Relaxed structures from a DFT study of Au on Ta's site at the top of the slip by 1/2[1-11] on (110) in Ta (Im-3m)

They can include metastable forms and reference structures, such as a clean host or a free molecule. Learned potentials proposed many of the starting structures, and made any amorphous part.

A guest at one site (AuTa107), relaxed in r2SCAN with the slip held:
108
Lattice="7.6326 -5.3971 0 1.9081 10.7941 0 -1.4311 0 21.1746" pbc="T T T"
Ta 5.723 -4.045 1.095
Ta 1.91 -1.352 1.093
Ta 4.77 -1.35 1.095
Ta 7.63 -1.348 1.097
Ta 3.819 1.348 1.093
Ta 6.679 1.347 1.094
Ta 0.955 1.353 1.082
Ta 2.862 4.049 1.096
Ta 5.721 4.047 1.092
Ta 8.586 4.048 1.082
Ta 1.91 6.746 1.098
Ta 4.77 6.744 1.096
Ta 3.818 -2.701 3.419
Ta 6.688 -2.704 3.446
Ta 0.001 -0.002 3.422
Ta 2.86 0.004 3.436
Ta 5.728 -0.005 3.446
Ta 1.917 2.714 3.419
Ta 4.768 2.699 3.434
Ta 7.621 2.688 3.418
Ta 0.952 5.399 3.445
Ta 3.811 5.402 3.447
Ta 6.681 5.391 3.436
Ta 2.857 8.1 3.446
Ta 5.71 -4.033 5.732
Ta 1.926 -1.364 5.729
Ta 0.986 1.362 5.691
Ta 8.555 4.037 5.694
Ta 4.771 -1.358 5.767
Ta 7.629 -1.364 5.78
Ta 3.821 1.346 5.76
Ta 6.686 1.353 5.764
Ta 2.852 4.046 5.763
Ta 5.72 4.05 5.76
Ta 1.911 6.762 5.78
Ta 4.769 6.752 5.767
Au 0.005 -0.001 7.958
Ta 3.816 -2.7 8.119
Ta 6.694 -2.712 8.132
Ta 2.906 -0.005 8.065
Ta 5.721 -0.017 8.126
Ta 1.914 2.689 8.104
Ta 4.771 2.697 8.1
Ta 7.627 2.713 8.104
Ta 0.953 5.4 8.127
Ta 3.818 5.415 8.127
Ta 6.635 5.4 8.068
Ta 2.845 8.106 8.125
Ta 1.41 0.027 10.532
Ta 8.126 5.378 10.534
Ta 5.257 -2.707 10.587
Ta 4.262 -0.001 10.585
Ta 7.143 -0.003 10.601
Ta 0.487 2.747 10.615
Ta 3.338 2.701 10.584
Ta 6.207 2.692 10.583
Ta 2.399 5.392 10.601
Ta 5.28 5.4 10.585
Ta 1.423 8.041 10.613
Ta 4.281 8.112 10.583
Ta 3.338 -1.355 12.934
Ta 6.198 -1.353 12.94
Ta -0.486 1.339 12.909
Ta 2.377 1.338 12.916
Ta 5.239 1.35 12.927
Ta 1.432 4.047 12.937
Ta 4.302 4.049 12.926
Ta 7.162 4.059 12.914
Ta 0.476 6.747 12.938
Ta 3.341 6.752 12.939
Ta 6.206 6.75 12.935
Ta 2.394 9.454 12.909
Ta 5.249 -2.701 15.249
Ta 1.43 -0.002 15.245
Ta 4.293 -0.003 15.246
Ta 0.48 2.691 15.243
Ta 3.344 2.696 15.245
Ta 6.199 2.702 15.243
Ta 5.247 5.399 15.246
Ta 8.111 5.4 15.244
Ta 1.429 8.101 15.243
Ta 4.289 8.099 15.249
Ta 7.156 0 15.255
Ta 2.385 5.398 15.254
Ta 3.341 -1.349 17.59
Ta 6.204 -1.349 17.594
Ta -0.473 1.349 17.587
Ta 2.387 1.351 17.588
Ta 5.249 1.35 17.593
Ta 1.431 4.048 17.593
Ta 4.289 4.047 17.59
Ta 7.151 4.047 17.587
Ta 0.475 6.745 17.593
Ta 3.338 6.748 17.593
Ta 6.202 6.746 17.589
Ta 2.384 9.444 17.586
Ta 5.249 -2.7 19.931
Ta 1.429 0 19.924
Ta 4.293 -0.002 19.935
Ta 7.155 0.001 19.928
Ta 0.478 2.699 19.925
Ta 3.341 2.699 19.926
Ta 6.201 2.698 19.925
Ta 2.383 5.398 19.934
Ta 5.249 5.396 19.927
Ta 8.109 5.396 19.924
Ta 1.431 8.098 19.929
Ta 4.294 8.096 19.929

A guest at one site (AuTa107), relaxed in r2SCAN with the slip held:
108
Lattice="7.6326 -5.3971 0 1.9081 10.7941 0 -1.4311 0 21.1746" pbc="T T T"
Ta 5.73 -4.047 1.103
Ta 7.634 -1.352 1.102
Ta 1.907 -1.345 1.105
Ta 4.768 -1.35 1.068
Ta 3.81 1.348 1.1
Ta 6.678 1.348 1.096
Ta 0.955 1.351 1.097
Ta 5.725 4.048 1.095
Ta 8.582 4.038 1.084
Ta 2.868 4.056 1.084
Ta 1.909 6.745 1.095
Ta 4.771 6.747 1.098
Ta 3.821 -2.696 3.441
Ta 6.676 -2.696 3.415
Ta -0.017 -0.026 3.382
Ta 2.866 -0.003 3.416
Ta 5.719 -0.002 3.44
Ta 1.926 2.723 3.383
Ta 4.764 2.695 3.439
Ta 7.637 2.705 3.438
Ta 0.948 5.389 3.442
Ta 3.811 5.391 3.437
Ta 6.685 5.403 3.441
Ta 2.866 8.102 3.443
Ta 5.69 -4.048 5.747
Ta 4.77 -1.349 5.748
Au 0.954 1.348 5.729
Ta 3.85 1.352 5.744
Ta 1.921 -1.374 5.754
Ta 7.618 -1.326 5.754
Ta 6.674 1.342 5.754
Ta 5.726 4.048 5.758
Ta 8.579 4.037 5.756
Ta 2.87 4.059 5.756
Ta 1.909 6.746 5.753
Ta 4.776 6.753 5.754
Ta 3.819 -2.678 8.086
Ta 6.673 -2.703 8.11
Ta -0.021 -0.039 8.116
Ta 2.866 0.004 8.105
Ta 5.726 -0.021 8.084
Ta 1.926 2.737 8.117
Ta 4.759 2.677 8.097
Ta 7.639 2.711 8.096
Ta 0.949 5.391 8.092
Ta 3.811 5.385 8.098
Ta 6.685 5.415 8.098
Ta 2.871 8.105 8.091
Ta 5.244 -2.699 10.583
Ta 1.426 -0.004 10.569
Ta 4.298 0.003 10.578
Ta 7.153 0.004 10.578
Ta 0.479 2.701 10.572
Ta 3.343 2.694 10.589
Ta 6.209 2.706 10.576
Ta 2.378 5.385 10.581
Ta 5.241 5.396 10.58
Ta 8.104 5.399 10.589
Ta 1.44 8.102 10.58
Ta 4.296 8.093 10.578
Ta 3.342 -1.35 12.927
Ta 6.201 -1.346 12.927
Ta 2.382 1.342 12.932
Ta -0.474 1.355 12.932
Ta 5.244 1.353 12.925
Ta 1.43 4.044 12.928
Ta 7.157 4.043 12.933
Ta 4.289 4.052 12.935
Ta 0.48 6.746 12.928
Ta 3.338 6.745 12.93
Ta 6.204 6.746 12.928
Ta 2.386 9.447 12.929
Ta 5.247 -2.697 15.246
Ta 1.43 -0.002 15.247
Ta 4.293 0 15.246
Ta 7.158 0.002 15.247
Ta 3.341 2.699 15.248
Ta 5.246 5.397 15.248
Ta 8.108 5.398 15.247
Ta 1.43 8.094 15.249
Ta 4.293 8.096 15.247
Ta 0.478 2.699 15.25
Ta 6.202 2.697 15.252
Ta 2.386 5.396 15.252
Ta 6.204 -1.35 17.591
Ta 3.337 -1.349 17.59
Ta -0.48 1.349 17.592
Ta 2.384 1.349 17.589
Ta 5.25 1.348 17.595
Ta 1.434 4.047 17.592
Ta 4.294 4.048 17.589
Ta 7.155 4.049 17.59
Ta 0.479 6.745 17.589
Ta 3.338 6.748 17.595
Ta 6.2 6.747 17.59
Ta 2.382 9.445 17.593
Ta 5.246 -2.697 19.933
Ta 1.432 -0.002 19.932
Ta 4.294 0 19.929
Ta 7.153 -0.002 19.93
Ta 0.478 2.696 19.923
Ta 3.342 2.697 19.93
Ta 6.202 2.699 19.929
Ta 2.385 5.396 19.93
Ta 5.247 5.4 19.931
Ta 8.108 5.398 19.923
Ta 1.432 8.097 19.933
Ta 4.293 8.097 19.93

A guest at one site (AuTa107), relaxed in r2SCAN with the slip held:
108
Lattice="7.6326 -5.3971 0 1.9081 10.7941 0 -1.4311 0 21.1746" pbc="T T T"
Ta 5.721 -4.043 1.08
Ta 1.914 -1.355 1.08
Ta 4.766 -1.355 1.097
Ta 7.627 -1.356 1.098
Ta 3.809 1.342 1.097
Ta 0.971 1.373 1.055
Ta 6.685 1.357 1.095
Ta 2.855 4.041 1.095
Ta 8.57 4.024 1.054
Ta 5.732 4.056 1.1
Ta 1.913 6.754 1.099
Ta 4.775 6.751 1.097
Ta 3.816 -2.698 3.427
Ta 6.668 -2.663 3.429
Au 0 0 3.418
Ta 2.898 -0.001 3.426
Ta 5.719 -0.003 3.432
Ta 1.918 2.715 3.431
Ta 4.771 2.698 3.434
Ta 7.621 2.683 3.432
Ta 0.954 5.397 3.433
Ta 3.821 5.4 3.431
Ta 6.643 5.398 3.429
Ta 2.874 8.061 3.43
Ta 4.771 -1.355 5.74
Ta 7.632 -1.358 5.746
Ta 3.811 1.34 5.745
Ta 6.684 1.356 5.748
Ta 2.856 4.042 5.747
Ta 5.73 4.055 5.746
Ta 1.91 6.757 5.746
Ta 4.771 6.752 5.74
Ta 5.715 -4.043 5.754
Ta 1.917 -1.354 5.756
Ta 0.969 1.367 5.778
Ta 8.57 4.03 5.779
Ta 3.817 -2.7 8.112
Ta 6.681 -2.705 8.089
Ta 0.001 0 8.087
Ta 2.862 -0.013 8.084
Ta 5.728 0 8.096
Ta 1.913 2.689 8.101
Ta 4.77 2.697 8.097
Ta 7.626 2.711 8.102
Ta 0.953 5.398 8.097
Ta 3.813 5.396 8.094
Ta 6.681 5.411 8.083
Ta 2.859 8.102 8.091
Ta 5.251 -2.698 10.579
Ta 1.428 0.003 10.577
Ta 4.289 0.004 10.576
Ta 7.155 -0.001 10.584
Ta 0.475 2.701 10.578
Ta 3.34 2.706 10.585
Ta 6.2 2.691 10.585
Ta 2.386 5.399 10.584
Ta 5.25 5.393 10.575
Ta 8.113 5.393 10.576
Ta 1.432 8.093 10.581
Ta 4.292 8.095 10.58
Ta 3.341 -1.348 12.928
Ta 6.202 -1.35 12.933
Ta -0.476 1.348 12.929
Ta 2.387 1.349 12.93
Ta 5.249 1.349 12.933
Ta 1.431 4.046 12.934
Ta 4.291 4.048 12.929
Ta 7.153 4.048 12.931
Ta 0.477 6.745 12.933
Ta 3.34 6.747 12.931
Ta 6.199 6.746 12.928
Ta 2.386 9.447 12.927
Ta 5.249 -2.7 15.25
Ta 1.431 0.001 15.247
Ta 7.157 0 15.248
Ta 0.479 2.697 15.249
Ta 3.34 2.698 15.248
Ta 5.246 5.397 15.247
Ta 8.107 5.398 15.25
Ta 1.429 8.097 15.248
Ta 4.292 8.097 15.246
Ta 4.296 -0.002 15.251
Ta 6.202 2.699 15.25
Ta 2.385 5.396 15.252
Ta 3.341 -1.351 17.592
Ta 6.201 -1.351 17.595
Ta -0.478 1.347 17.589
Ta 2.387 1.347 17.594
Ta 5.248 1.349 17.592
Ta 1.431 4.046 17.593
Ta 4.292 4.05 17.594
Ta 7.155 4.051 17.589
Ta 0.479 6.748 17.595
Ta 3.338 6.75 17.592
Ta 6.2 6.748 17.594
Ta 2.386 9.443 17.594
Ta 5.248 -2.704 19.941
Ta 1.426 -0.004 19.939
Ta 4.293 0.001 19.932
Ta 7.155 0.001 19.933
Ta 0.482 2.703 19.925
Ta 3.338 2.699 19.933
Ta 6.197 2.695 19.925
Ta 2.385 5.397 19.933
Ta 5.253 5.399 19.941
Ta 8.11 5.397 19.941
Ta 1.432 8.102 19.941
Ta 4.294 8.094 19.909

A guest at one site (AuTa107), relaxed in r2SCAN with the slip held:
108
Lattice="7.6326 -5.3971 0 1.9081 10.7941 0 -1.4311 0 21.1746" pbc="T T T"
Ta 5.689 -4.046 1.091
Ta 1.923 -1.385 1.089
Ta 4.77 -1.349 1.093
Ta 7.618 -1.314 1.089
Au 0.954 1.349 1.092
Ta 3.852 1.349 1.088
Ta 6.675 1.348 1.09
Ta 5.725 4.048 1.089
Ta 8.579 4.034 1.089
Ta 2.871 4.061 1.089
Ta 1.907 6.745 1.089
Ta 4.773 6.748 1.091
Ta 3.821 -2.695 3.425
Ta 6.671 -2.694 3.443
Ta 2.867 -0.004 3.44
Ta 5.72 -0.003 3.424
Ta 4.763 2.693 3.421
Ta 7.639 2.706 3.425
Ta 0.949 5.391 3.423
Ta 3.811 5.39 3.425
Ta 6.687 5.402 3.423
Ta 2.867 8.101 3.423
Ta -0.014 -0.022 3.46
Ta 1.922 2.721 3.461
Ta 5.731 -4.047 5.74
Ta 7.632 -1.355 5.741
Ta 1.908 -1.344 5.741
Ta 0.953 1.349 5.738
Ta 6.678 1.35 5.742
Ta 3.81 1.35 5.738
Ta 5.726 4.048 5.745
Ta 1.908 6.745 5.745
Ta 4.772 6.746 5.744
Ta 4.77 -1.348 5.767
Ta 8.585 4.04 5.755
Ta 2.865 4.054 5.754
Ta 3.816 -2.699 8.096
Ta 6.68 -2.699 8.095
Ta 0.004 0 8.098
Ta 2.864 0.002 8.093
Ta 5.722 -0.003 8.097
Ta 1.907 2.7 8.099
Ta 4.768 2.7 8.093
Ta 7.63 2.699 8.097
Ta 0.951 5.397 8.095
Ta 3.817 5.397 8.097
Ta 6.682 5.396 8.093
Ta 2.862 8.095 8.094
Ta 5.247 -2.699 10.581
Ta 1.432 0 10.582
Ta 4.293 -0.001 10.581
Ta 7.157 0 10.58
Ta 0.477 2.697 10.583
Ta 3.343 2.699 10.582
Ta 6.203 2.699 10.583
Ta 2.385 5.397 10.585
Ta 5.245 5.397 10.58
Ta 8.108 5.398 10.584
Ta 1.43 8.095 10.585
Ta 4.292 8.097 10.578
Ta 6.205 -1.35 12.933
Ta 3.338 -1.35 12.929
Ta 2.385 1.349 12.932
Ta 5.25 1.347 12.933
Ta -0.478 1.35 12.935
Ta 1.435 4.047 12.931
Ta 4.294 4.048 12.928
Ta 7.154 4.048 12.93
Ta 0.477 6.744 12.928
Ta 3.336 6.749 12.931
Ta 6.2 6.748 12.931
Ta 2.382 9.447 12.932
Ta 4.294 -0.001 15.249
Ta 0.478 2.697 15.248
Ta 6.203 2.698 15.249
Ta 8.108 5.398 15.248
Ta 4.292 8.097 15.25
Ta 5.246 -2.697 15.253
Ta 1.431 -0.002 15.253
Ta 7.155 0 15.252
Ta 3.342 2.698 15.252
Ta 2.386 5.397 15.251
Ta 5.246 5.399 15.251
Ta 1.432 8.096 15.252
Ta 6.201 -1.352 17.603
Ta 3.339 -1.349 17.571
Ta -0.476 1.349 17.604
Ta 2.379 1.348 17.602
Ta 5.245 1.35 17.596
Ta 4.293 4.049 17.595
Ta 7.153 4.044 17.589
Ta 1.434 4.051 17.588
Ta 0.477 6.746 17.595
Ta 3.341 6.747 17.597
Ta 6.207 6.747 17.602
Ta 2.386 9.448 17.603
Ta 5.238 -2.692 19.917
Ta 1.443 -0.008 19.917
Ta 4.29 -0.004 19.936
Ta 7.149 -0.007 19.936
Ta 0.49 2.718 19.895
Ta 3.331 2.693 19.935
Ta 6.207 2.708 19.931
Ta 2.378 5.389 19.931
Ta 5.255 5.404 19.936
Ta 8.098 5.377 19.894
Ta 1.435 8.103 19.935
Ta 4.298 8.098 19.938

A guest at one site (AuTa107), relaxed in r2SCAN with the slip held:
108
Lattice="7.6326 -5.3971 0 1.9081 10.7941 0 -1.4311 0 21.1746" pbc="T T T"
Ta 5.73 -4.043 1.084
Ta 1.893 -1.369 1.122
Ta 4.778 -1.356 1.101
Ta 7.629 -1.354 1.081
Ta 6.67 1.341 1.082
Ta 0.946 1.358 1.1
Ta 3.831 1.369 1.123
Ta 2.859 4.041 1.082
Ta 5.718 4.038 1.085
Ta 8.593 4.054 1.084
Ta 1.914 6.756 1.086
Ta 4.776 6.755 1.083
Ta 3.817 -2.694 3.42
Ta 0.005 0.003 3.42
Ta 2.862 -0.001 3.418
Ta 5.719 -0.002 3.419
Ta 1.908 2.693 3.42
Ta 4.772 2.703 3.432
Ta 7.633 2.697 3.429
Ta 0.953 5.397 3.425
Ta 3.816 5.398 3.428
Ta 6.679 5.396 3.426
Ta 2.859 8.093 3.432
Ta 6.68 -2.699 3.454
Ta 5.722 -4.048 5.749
Ta 4.773 -1.351 5.744
Ta 7.635 -1.351 5.748
Ta 6.68 1.345 5.747
Ta 0.952 1.35 5.745
Ta 2.862 4.046 5.746
Ta 5.723 4.046 5.749
Ta 8.584 4.051 5.748
Ta 1.908 6.749 5.748
Ta 4.772 6.75 5.746
Ta 1.908 -1.346 5.75
Ta 3.817 1.347 5.751
Ta 3.815 -2.698 8.096
Ta 6.681 -2.7 8.098
Ta -0.001 0.002 8.098
Ta 2.864 0.002 8.097
Ta 5.728 -0.001 8.097
Ta 1.91 2.699 8.099
Ta 4.77 2.695 8.099
Ta 7.632 2.698 8.099
Ta 0.958 5.397 8.096
Ta 3.815 5.397 8.1
Ta 6.674 5.396 8.096
Ta 2.86 8.1 8.098
Ta 5.245 -2.697 10.582
Ta 1.429 -0.002 10.583
Ta 4.294 -0.002 10.582
Ta 7.16 0.001 10.584
Ta 0.479 2.698 10.584
Ta 3.342 2.694 10.582
Ta 6.202 2.699 10.581
Ta 2.387 5.397 10.581
Ta 5.244 5.397 10.585
Ta 8.107 5.398 10.584
Ta 1.432 8.1 10.582
Ta 4.292 8.095 10.582
Ta 3.341 -1.35 12.935
Ta 6.204 -1.349 12.931
Ta 2.386 1.346 12.93
Ta 5.25 1.346 12.933
Ta -0.479 1.351 12.936
Ta 1.43 4.044 12.934
Ta 4.293 4.045 12.932
Ta 7.154 4.052 12.933
Ta 0.478 6.748 12.932
Ta 3.34 6.748 12.934
Ta 6.199 6.748 12.932
Ta 2.385 9.447 12.929
Ta 5.245 -2.698 15.227
Ta 3.343 2.701 15.249
Ta 1.429 8.091 15.248
Ta 1.431 0.001 15.262
Ta 4.288 -0.003 15.26
Ta 7.155 0.001 15.254
Ta 0.477 2.694 15.26
Ta 6.201 2.7 15.251
Ta 2.385 5.396 15.252
Ta 5.249 5.397 15.255
Ta 8.115 5.399 15.261
Ta 4.294 8.101 15.26
Ta 3.348 -1.358 17.58
Ta 6.196 -1.354 17.597
Ta 5.241 1.343 17.597
Ta -0.485 1.356 17.579
Ta 2.4 1.369 17.558
Ta 1.426 4.039 17.598
Ta 4.287 4.038 17.594
Ta 7.164 4.056 17.598
Ta 0.484 6.756 17.595
Ta 3.343 6.753 17.598
Ta 6.206 6.751 17.599
Ta 2.371 9.425 17.557
Ta 5.247 -2.699 19.927
Au 1.431 0 19.927
Ta 4.33 -0.002 19.926
Ta 7.153 -0.001 19.926
Ta 0.461 2.736 19.927
Ta 3.347 2.709 19.927
Ta 6.201 2.699 19.927
Ta 2.385 5.397 19.927
Ta 5.25 5.399 19.929
Ta 8.073 5.399 19.929
Ta 1.423 8.085 19.928
Ta 4.309 8.058 19.928
